Relaxed structures: amorphous Ge10Sb9Te76S5

A learned potential made each cell by melting and quenching, and DFT then relaxed it at 0 K.

A cell of the glass, with its volume free (Ge10S5Sb8Te74), relaxed in r2SCAN+rVV10:
97
Lattice="15.0372 0 0 0 15.0372 0 0 0 15.0372" pbc="T T T"
Te 7.607 0.886 0.166
Te 10.636 7.416 0.289
Te 14.042 12.157 0.354
Te 14.339 15.007 0.441
Te 9.088 10.208 0.464
Te 8.209 13.022 0.906
Te 11.714 4.854 0.97
Te 5.531 8.074 1.164
Sb 2.046 14.593 1.351
Te 14.637 2.832 1.503
Te 1.456 11.316 1.48
Te 9.233 3.822 1.675
Te 5.873 3.222 1.808
Ge 4.638 5.661 1.921
Te 10.904 0.234 2.133
Te 2.122 2.212 2.428
Te 12.649 9.206 2.539
Te 0.086 5.697 2.641
Te 4.9 14.173 2.785
Te 0.274 8.55 3.003
Te 6.006 9.663 3.304
Te 11.291 12.796 3.317
Te 0.94 13.548 3.809
Te 2.905 6.147 3.899
Te 8.982 7.5 3.855
Te 12.03 1.644 4.224
Te 7.302 0.355 4.256
Te 3.419 9.905 4.448
Ge 11.512 7.875 4.508
Sb 9.427 4.446 4.622
S 12.44 5.848 4.731
Ge 3.355 13.689 4.777
Te 0.287 2.563 5.166
Te 6.639 4.052 5.189
Te 5.559 6.596 5.5
Te 7.401 12.803 5.515
Te 9.575 1.644 5.662
S 3.868 11.777 5.887
Te 14.786 9.787 5.985
Te 10.365 13.018 6.015
Te 13.308 13.533 6.467
Te 2.692 2.604 6.587
Sb 8.592 7.717 6.726
S 7.434 10.083 6.744
Te 11.21 8.901 6.874
Te 13.232 2.97 7.091
Te 3.397 14.997 7.08
Te 1.043 5.842 7.311
Sb 12.518 5.809 7.261
Te 9.815 5.048 7.718
Ge 0.942 8.416 7.913
Ge 7.323 13.525 8.182
Te 13.656 11.166 8.255
Sb 4.278 6.546 8.367
Te 7.237 1.083 8.529
Te 5.337 3.868 8.457
Te 3.172 9.622 8.546
Te 14.388 15.006 8.631
Te 9.599 12.6 9.031
Te 9.871 1.532 9.174
Sb 7.653 10.231 9.177
Sb 0.955 12.733 9.266
Te 5.476 12.327 9.66
Te 6.585 7.343 9.774
Ge 0.817 5.248 9.898
Te 1.217 2.599 10.04
Te 14.491 8.724 9.998
Te 9.729 8.432 10.327
Te 13.351 5.711 10.72
Te 3.347 14.306 10.768
Te 4.345 2.894 10.86
Te 2.855 6.321 11.209
Ge 2.752 9.095 11.241
Te 12.797 2.941 11.256
Te 11.543 10.067 11.553
Te 12.48 14.22 11.564
Te 9.774 0.629 11.79
Te 14.766 12.246 11.796
Te 9.844 5.124 11.961
Te 5.413 9.056 12.026
S 8.236 11.857 12.11
Te 6.428 3.847 12.579
Te 2.537 12.46 12.741
Te 0.575 2.527 12.761
Te 6.198 0.02 12.972
Ge 10.016 11.236 13.321
Sb 10.877 2.912 13.389
Te 3.13 1.596 13.678
Ge 6.899 12.67 13.72
Te 8.419 6.414 13.934
Te 11.374 13.414 14.015
Te 14.363 8.457 14.09
Te 4.898 11.057 14.167
Te 1.893 9.439 14.339
Ge 4.697 3.56 14.527
Te 14.902 5.877 14.835
S 3.51 5.41 14.998

A cell of the glass, with its volume free (Ge10S5Sb10Te77), relaxed in r2SCAN+rVV10:
102
Lattice="15.2555 0 0 0 15.2555 0 0 0 15.2555" pbc="T T T"
Te 12.888 4.086 0.247
Te 9.012 5.298 0.203
Te 7.789 1.383 0.662
Te 8.871 13.181 0.908
Sb 10.367 2.867 1.24
Te 5.323 7.628 1.239
Te 3.285 9.546 1.323
Te 7.974 9.33 1.433
Te 11.509 15.029 1.492
Te 14.401 10.618 1.584
Te 10.369 10.956 1.715
Te 14.07 1.04 1.771
S 15.007 6.99 1.813
Te 5.421 13.199 1.88
Te 2.687 13.081 2.036
Te 11.692 7.719 2.12
Te 4.152 2.042 2.413
Te 6.349 4.378 2.509
Sb 1.959 6.211 2.677
Sb 9.021 6.917 2.73
Te 1.938 0.395 2.858
Sb 13.606 5.358 2.966
Te 8.104 0.409 3.336
Te 14.821 12.789 3.262
Te 0.81 3.895 3.747
Ge 12.457 13.87 3.743
Te 10.45 3.948 3.878
Te 5.918 7.979 4.278
Te 4.788 5.509 4.569
Sb 7.893 2.995 4.701
Te 0.851 9.995 4.809
Te 5.349 11.703 5.012
Te 8.105 11.851 5.048
S 11.351 12.354 5.015
Te 13.096 0.675 5.118
Te 1.575 7.4 5.315
Te 13.258 9.575 5.314
Te 9.911 8.6 5.604
Te 4.969 14.935 5.613
Te 13.755 6.851 5.76
Te 2.459 13.983 6.241
Te 8.535 14.476 6.292
Te 4.982 2.389 6.503
Te 10.857 6.141 6.473
Te 0.782 1.413 6.966
Te 7.188 7.956 6.961
Te 14.496 3.786 7.136
Te 7.954 5.332 7.142
Sb 11.49 13.823 7.054
Te 9.359 2.041 7.397
Ge 4.801 10.977 7.508
Te 3.973 8.479 7.686
Te 14.247 12.607 7.884
Ge 2.923 2.364 8.189
Sb 13.043 10.038 8.634
Te 3.069 12.624 8.649
Te 2.552 4.88 8.744
Te 10.368 11.751 8.784
Te 0.109 8.252 8.947
Sb 5.743 14.8 9.048
Te 6.838 11.248 9.071
Te 7.291 2.091 9.216
Te 11.512 7.306 9.664
Te 13.926 4.235 9.841
Te 5.234 5.21 9.802
S 10.763 15.134 9.801
Te 8.833 8.05 9.95
Te 3.734 1.116 10.327
Te 14.423 1.063 10.511
Te 11.185 3.793 10.515
Te 3.775 8.536 10.463
Ge 11.361 13.17 10.821
Te 14.247 13.423 10.757
Sb 1.233 9.858 10.896
Ge 11.899 1.36 11.039
Ge 5.074 11.684 11.08
S 13.147 10.431 11.261
Te 7.901 5.877 11.391
Te 6.612 13.953 11.578
Ge 12.265 8.467 11.901
Te 8.696 2.279 12.011
Te 1.802 4.266 12.011
Ge 4.276 5.028 12.228
Te 9.092 10.704 12.187
Te 14.002 6.795 12.917
S 4.249 7.082 13.182
Te 10.036 13.116 13.302
Te 0.802 8.593 13.423
Te 6.229 10.485 13.391
Te 10.88 1.088 13.457
Sb 6.625 7.465 13.747
Te 10.315 8.567 13.659
Te 5.669 3.452 13.798
Te 14.899 13.237 13.842
Te 3.359 10.603 14.039
Te 3.018 0.065 14.166
Te 14.63 0.709 14.27
Te 5.669 14.503 14.612
Te 1.605 4.118 14.824
Ge 11.526 6.394 14.988
Te 12.626 11.778 15.042
Ge 3.585 2.461 15.114

A cell of the glass, with its volume free (Ge10S5Sb8Te74), relaxed in r2SCAN+rVV10:
97
Lattice="15.0705 0 0 0 15.0705 0 0 0 15.0705" pbc="T T T"
S 11.599 1.113 0.185
Te 14.968 13.983 0.17
Te 3.119 1.879 0.254
Te 7.336 7.371 0.517
S 0.543 5.259 0.635
Te 12.565 8.09 0.576
Ge 2.28 6.628 0.837
Te 11.178 5.116 0.878
Te 8.703 3.408 1.492
Te 8.79 9.66 1.527
Te 3.747 12.975 1.571
Te 6.518 1.448 2.002
Te 13.392 3.613 2.095
Te 10.859 12.204 2.094
Te 6.556 11.194 2.187
Te 8.913 14.29 2.488
Sb 11.443 1.557 2.599
Te 2.746 0.75 2.689
Te 4.612 8.834 2.819
Te 1.525 11.883 2.828
Te 14.153 7.933 2.868
Te 13.796 15.052 3.149
Te 2.746 6.696 3.343
Te 10.243 5.879 3.541
Te 1.253 2.978 3.768
Ge 12.378 13.107 4.07
Te 6.639 5.66 4.312
Ge 3.082 10.373 4.34
Sb 12.131 9.272 4.42
Sb 12.904 5.401 4.59
Te 5.461 1.849 4.697
Te 8.024 8.735 5.071
Te 13.981 11.335 5.095
Te 8.11 11.454 5.328
S 4.358 11.831 5.475
Te 7.621 3.469 5.776
Te 1.116 1.026 5.961
Te 12.31 2.911 6.049
Te 1.617 8.994 6.016
Te 10.928 14.132 6.032
Te 0.755 5.162 6.123
Te 4.699 6.429 6.249
Te 6.023 14.692 6.321
Te 12.528 7.67 6.67
Ge 14.754 2.971 6.987
Ge 6.217 8.514 6.976
Te 10.229 11.733 7.181
Ge 4.902 10.627 7.322
Te 3.721 2.962 7.583
Te 8.37 0.773 7.745
Te 9.818 7.845 8.249
Sb 6.075 4.479 8.302
Te 10.106 4.909 8.423
Te 2.571 10.155 8.424
Te 1.463 14.268 8.397
Te 0.288 6.923 8.726
Sb 4.305 0.496 8.985
Te 10.907 1.937 9.015
Te 5.952 12.301 9.099
Te 2.994 6.609 9.225
Te 7.131 7.851 9.315
Te 12.614 13.987 9.335
Te 14.76 3.036 9.624
Te 13.515 11.33 9.631
Te 6.872 2.007 9.849
Sb 2.638 3.946 10.315
Te 8.351 11.224 10.278
Ge 0.727 0.687 10.358
Te 9.348 5.266 11.096
Te 11.431 10.288 11.115
Te 0.022 8.508 11.155
Te 9.41 14.062 11.175
Te 3.892 10.334 11.39
Te 5.276 4.835 11.465
Te 2.994 1.029 11.609
Te 10.294 1.746 11.695
Te 11.793 6.442 11.65
Te 13.729 14.866 11.713
Te 6.818 14.434 12.099
Ge 2.353 8.429 12.387
S 1.526 4.819 12.475
Ge 3.334 6.108 12.744
Te 0.894 12.557 12.977
Sb 8.185 10.366 13.231
Te 12.843 4.437 13.302
Te 11.63 11.746 13.5
Te 5.864 8.773 13.553
Te 9.564 7.124 13.812
Te 3.577 12.214 13.782
Ge 14.627 6.47 13.985
Te 7.856 1.827 14.31
Te 13.893 10.357 14.407
Te 6.876 12.696 14.393
Te 0.455 1.493 14.506
S 4.103 5.842 14.848
Te 1.802 9.016 14.906
Sb 9.672 14.694 14.851

A cell of the glass, with its volume free (Ge10S5Sb10Te78), relaxed in r2SCAN+rVV10:
103
Lattice="15.3266 0 0 0 15.3266 0 0 0 15.3266" pbc="T T T"
Te 13.188 2.178 0.096
Te 12.294 4.794 0.085
Te 1.436 5.087 0.299
Te 15.096 14.303 0.295
S 7.517 14.723 0.384
Te 11.402 13.795 0.611
Te 0.314 7.784 0.846
Ge 6.854 12.614 0.82
Te 4.591 2.678 0.945
Te 4.757 8.764 0.889
Te 8.809 10.946 1.351
Te 5.818 6.295 1.479
Te 9.913 2.217 1.62
Ge 9.35 15.016 1.624
Te 14.722 12.056 2.319
Sb 14.824 4.179 2.39
Te 11.873 7.851 2.401
Te 2.925 14.438 2.534
Sb 3.635 4.773 2.641
Te 10.052 5.754 2.554
Ge 12.437 13.203 2.961
Te 5.618 12.306 3.13
Sb 6.221 9.52 3.197
Te 7.816 2.817 3.388
Te 2.252 10.64 3.36
Te 4.978 0.739 3.491
Sb 0.412 0.12 3.583
S 0.284 6.201 3.732
Ge 9.208 12.104 3.688
S 8.965 14.346 3.718
Te 1.347 2.737 4.077
S 11.357 11.576 4.108
Te 15.036 9.749 4.192
Te 12.62 0.049 4.458
Te 8.228 6.559 4.598
Te 12.625 3.926 4.747
Te 12.268 8.13 5.138
Te 4.143 8.891 5.091
Te 5.014 4.234 5.21
Sb 3.128 12.938 5.161
Ge 13.964 6.134 5.268
Te 7.675 11.655 5.758
Te 8.814 2.512 5.898
Te 1.06 14.62 6.19
Te 5.394 15.089 6.199
Te 2.707 5.337 6.54
Te 9.499 5.208 6.571
Te 13.995 2.499 6.705
Te 11.747 13.801 6.744
Te 6.244 7.885 6.861
Te 14.447 11.181 6.851
Sb 3.692 1.887 7.025
Te 9.216 9.905 7.287
Sb 1.11 9.303 7.421
Te 15.076 6.198 7.614
Te 3.349 11.2 7.748
Te 11.794 2.663 8.433
Te 5.722 3.295 8.66
Te 10.851 11.584 8.77
Te 13.244 14.847 8.825
Te 8.566 15.288 8.816
Ge 3.909 5.334 8.888
Te 12.274 6.298 9.05
Te 6.71 11.533 9.185
Te 5.055 7.674 9.353
Te 9.509 7.32 9.542
Te 14.658 12.468 9.497
Te 2.886 0.724 9.642
Te 0.668 2.423 9.877
Ge 8.83 12.911 9.874
Sb 2.709 12.758 10.068
Te 0.6 8.972 10.236
Te 5.36 13.774 10.176
Te 13.172 8.728 10.337
Te 8.998 3.709 10.4
Te 13.089 4.038 10.737
Te 2.295 4.92 11.005
Ge 8.569 1.254 11.086
Ge 4.732 2.83 11.259
Te 9.548 9.409 11.365
Te 3.372 10.441 11.782
Te 6.39 5.276 11.93
Te 12.98 11.536 12.075
S 0.801 14.163 12.19
Te 10.484 0.17 12.511
Te 4.033 6.735 12.535
Te 8.972 13.215 12.473
Te 6.515 1.252 12.652
Te 14.663 2.111 12.906
Te 10.343 4.223 12.909
Te 14.876 5.154 12.956
Sb 13.796 14.183 13.037
Te 7.44 8.885 13.054
Te 14.673 7.969 13.595
Te 1.656 10.69 13.94
Te 4.148 14.347 13.872
Te 5.476 11.912 14.028
Te 11.748 7.836 14.103
Ge 1.738 13.317 14.063
Sb 7.86 4.608 14.336
Te 11.656 10.566 14.519
Te 2.221 2.231 14.811
Te 8.652 7.342 15.05

A cell of the glass, with its volume free (Ge10S5Sb8Te74), relaxed in r2SCAN+rVV10:
97
Lattice="15.0709 0 0 0 15.0709 0 0 0 15.0709" pbc="T T T"
Te 0.416 12.949 0.207
Ge 5.922 1.817 0.41
Te 13.879 1.592 0.521
Te 8.332 0.975 0.797
Te 1.773 7.419 1.03
Te 6.557 10.045 0.952
Te 4.465 11.927 1.1
Te 12.033 5.754 1.416
Te 2.37 14.76 1.43
Te 3.007 5.162 2.047
Sb 9.67 9.209 2.079
Te 11.481 0.158 2.395
Te 14.605 5.239 2.49
Te 7.428 14.178 2.627
Te 4.479 1.856 2.666
Te 7.091 6.06 2.797
Sb 12.405 12.549 2.932
Te 0.427 0.967 2.952
Te 11.424 7.467 3.527
Ge 6.122 9.59 3.516
Te 14.049 9.718 3.47
S 4.092 8.671 3.597
Ge 4.617 6.458 3.661
Te 1.147 11.537 3.65
Te 9.992 11.37 3.818
Te 9.962 3.443 3.884
Te 6.588 1.024 4.399
Te 7.856 8.032 4.666
Te 14.331 3.787 4.774
Te 6.299 11.806 4.828
Sb 11.584 1.42 4.938
Te 3.628 13.491 5.005
Te 0.881 7.568 5.092
S 12.872 12.935 5.366
Te 1.589 0.256 5.679
Sb 2.128 9.985 5.808
Ge 13.355 10.794 5.827
Te 9.368 14.926 5.878
Te 3.179 2.62 6.053
Te 4.824 5.664 6.145
Sb 9.74 4.974 6.243
Te 13.643 5.449 7.019
Te 9.06 10.55 7.142
Te 2.563 6.901 7.226
Te 11.502 9.244 7.186
Te 7.557 3.494 7.336
Sb 4.598 11.961 7.296
Te 0.087 10.646 7.697
Te 11.667 3.61 7.792
Te 6.961 13.375 7.889
Te 14.264 1.132 8.403
Te 1.805 3.235 8.363
Te 9.83 0.782 8.476
S 5.925 9.066 8.452
Te 1.585 14.284 9.023
S 5.035 1.409 9.233
Ge 8.047 9.215 9.229
Te 12.155 14.47 9.232
Te 9.269 6.872 9.397
Ge 7.41 5.033 9.459
Te 4.795 5.565 9.473
Te 12.147 10.298 9.932
Ge 5.789 14.499 9.928
Te 13.632 6.705 10.146
Ge 4.935 8.108 10.242
Te 10.175 12.078 10.329
Te 3.839 12.822 10.345
S 2.926 9.108 10.374
Sb 2.91 1.733 10.563
Te 14.977 13.049 10.847
Te 14.652 2.259 11.072
Te 1.09 5.657 11.127
Te 7.892 3.305 11.329
Te 8.213 10.335 11.582
Te 7.712 14.555 11.68
Te 12.141 4.882 11.82
Te 3.728 4.245 12.07
Ge 1.914 7.98 12.069
Te 6.434 7.947 12.295
Te 11.022 1.04 12.425
Sb 11.409 7.491 12.575
Te 14.985 9.573 12.712
Te 14.99 14.852 12.987
Ge 8.477 4.433 13.64
Te 6.153 13.248 13.647
Te 4.461 0.377 13.769
Te 11.719 13.867 13.796
Te 14.974 3.6 13.907
Te 3.679 7.947 14.091
Te 10.744 3.174 14.293
Te 9.192 6.863 14.323
Te 2.556 3.063 14.393
Te 13.55 7.659 14.514
Te 2.234 10.809 14.546
Te 9.4 12.429 14.666
Te 11.312 10.354 15.004
Te 6.234 4.403 15.054

A cell of the glass, with its volume free (Ge10S5Sb10Te78), relaxed in r2SCAN+rVV10:
103
Lattice="15.3264 0 0 0 15.3264 0 0 0 15.3264" pbc="T T T"
Sb 2.066 7.306 0.029
Te 9.174 10.092 0.169
Sb 0.597 3.696 0.293
Te 6.667 13.83 0.279
Te 8.836 2.326 0.463
Sb 6.123 5.643 0.615
Te 10.474 6.146 0.643
Te 12.692 15.101 1.1
Te 12.443 12.251 1.26
Te 14.759 6.116 1.4
Ge 0.015 15.268 1.352
Te 6.483 11.304 1.478
S 6.415 7.974 1.658
Te 2.708 9.681 1.73
Te 3.272 5.25 1.81
Te 9.004 15.049 1.828
Te 4.789 15.311 1.993
Te 1.145 13.072 2.19
Te 11.322 3.438 2.735
Te 14.166 9.542 2.724
Te 0.06 2.12 2.909
Te 10.591 11.777 3.45
Te 5.446 3.09 3.64
Ge 6.234 7.232 3.732
Te 7.587 4.979 3.786
Te 2.575 1.52 3.963
Te 10.519 7.691 4.08
Te 4.75 13.443 4.079
Te 3.545 6.808 4.188
Sb 11.145 1.062 4.284
Te 15.125 5.555 4.271
Te 8.308 1.171 4.479
Te 0.217 8.319 4.802
Sb 12.278 9.921 4.777
Sb 1.49 13.815 4.9
S 7.022 8.677 5.214
Te 13.967 14.072 5.245
Te 11.281 5.076 5.257
Ge 4.278 4.494 5.506
Te 4.067 10.548 5.841
Ge 8.682 7.058 6.095
Te 1.405 11.166 6.095
Sb 5.687 15.145 6.306
Te 14.219 2.455 6.436
Te 7.663 13.108 6.437
Te 2.582 2.861 6.665
Te 11.358 2.449 6.847
Te 8.272 2.769 6.913
S 5.581 5.345 7.102
Te 10.068 10.813 7.183
Sb 4.285 7.449 7.292
Te 15.037 5.251 7.447
Te 12.476 6.615 7.668
Te 14.495 15.255 7.707
Te 14.032 11.981 8.192
Te 0.579 7.897 8.331
Sb 5.484 11.406 8.302
Te 3.886 13.941 8.254
Te 9.966 8.29 8.361
Te 6.654 8.416 8.494
Ge 8.544 14.001 8.751
S 10.786 14.16 8.83
Te 7.354 1.052 9.006
Ge 11.515 12.004 9.016
Te 9.591 5.169 9.382
Te 2.7 4.076 9.488
Te 2.797 6.858 9.729
Te 12.278 1.569 10.328
Te 0.11 10.996 10.383
Te 7.14 4.717 10.646
Te 13.358 6.917 10.605
Te 7.499 12.403 10.572
Ge 5.083 14.821 10.613
Te 4.248 10.452 10.785
Te 2.99 1.202 11.147
Te 14.672 2.694 11.059
Te 6.216 7.33 11.055
Te 1.212 13.457 11.106
Te 11.577 10.724 11.299
Ge 3.74 12.88 11.618
Te 11.119 5.64 11.736
Te 9.226 0.003 12.3
Te 10.578 2.558 12.34
Ge 9.297 11.532 12.307
Te 4.023 3.532 12.449
Te 13.155 14.317 12.417
Te 1.82 9.508 12.91
Te 1.02 5.24 13.063
Ge 14.466 1.143 13.171
S 8.112 9.89 13.318
Te 13.946 6.676 13.463
Te 7.011 1.424 13.826
Te 4.731 6.932 13.851
Te 14.578 9.869 13.949
Te 8.614 5.157 14.171
Te 9.79 13.276 14.216
Te 3.818 13.072 14.263
Te 14.574 12.678 14.358
Te 1.352 0.591 14.46
Te 11.399 8.484 14.828
Sb 4.349 10.294 14.878
Te 13.29 2.669 15.006
Te 4.676 2.76 15.089
